Relaxed surfaces of Pd6Pb2B (Fm-3m)

Miller indices refer to the conventional cell with roughly a = 8.3 Å. A slab's termination, or an adsorbate's site, needn't be the most stable one. Unless it was free, the lattice is the bulk crystal's, which may come from another functional.

A (111) slab (2 B, 4 Pb and 12 Pd atoms), relaxed in RPBE:
18
Lattice="6.0111 0 0 -3.0056 5.2058 0 0 0 21.7887" pbc="T T F"
Pb 0 0 6.865
Pd 3.006 0.008 7.3
Pd 1.509 2.599 7.3
Pd 4.502 2.599 7.3
B 0 3.471 8.453
Pb 3.006 1.735 9.646
Pd 0 1.711 9.693
Pd -1.524 4.35 9.693
Pd 1.524 4.35 9.693
Pd 1.482 0.856 12.096
Pd 4.529 0.856 12.096
Pb 0 3.471 12.143
Pd 3.006 3.495 12.096
B 3.006 1.735 13.336
Pd -1.496 2.607 14.489
Pd 1.496 2.607 14.489
Pd 0 5.198 14.489
Pb 0 0 14.923

A (111) slab with H added as an adsorbate (2 B, 1 H, 4 Pb and 12 Pd atoms), relaxed in RPBE with the first 9 atoms held:
19
Lattice="6.0111 0 0 -3.0056 5.2058 0 0 0 21.7887" pbc="T T F"
Pb 0 0 5.615
Pd 3.006 0.008 6.05
Pd 1.509 2.599 6.05
Pd 4.502 2.599 6.05
B 0 3.471 7.203
Pd 0 1.711 8.443
Pb 3.006 1.735 8.396
Pd -1.524 4.35 8.443
Pd 1.524 4.35 8.443
Pb 0.001 3.47 10.833
Pd 1.493 0.861 10.864
Pd 4.521 0.861 10.866
Pd 3.007 3.482 10.864
B 3.007 1.735 12.097
Pd -1.465 2.625 13.245
Pd 1.464 2.625 13.243
Pd 0 5.162 13.245
Pb 0 0 13.55
H -0.001 3.471 14.115

A (111) slab with S added as an adsorbate (2 B, 4 Pb, 12 Pd and 1 S atoms), relaxed in RPBE with the first 9 atoms held:
19
Lattice="6.0111 0 0 -3.0056 5.2058 0 0 0 21.7887" pbc="T T F"
Pb 0 0 5.615
Pd 3.006 0.008 6.05
Pd 1.509 2.599 6.05
Pd 4.502 2.599 6.05
B 0 3.471 7.203
Pd 0 1.711 8.443
Pb 3.006 1.735 8.396
Pd -1.524 4.35 8.443
Pd 1.524 4.35 8.443
Pd 3.006 3.484 10.844
Pd 1.484 0.851 10.859
Pd 4.528 0.852 10.852
Pb 0.005 3.473 10.857
B 3.008 1.731 12.069
Pd -1.475 2.636 13.203
Pd 1.496 2.639 13.217
Pd 0.022 5.188 13.232
Pb 0.017 0.022 13.907
S -0.002 3.457 14.949
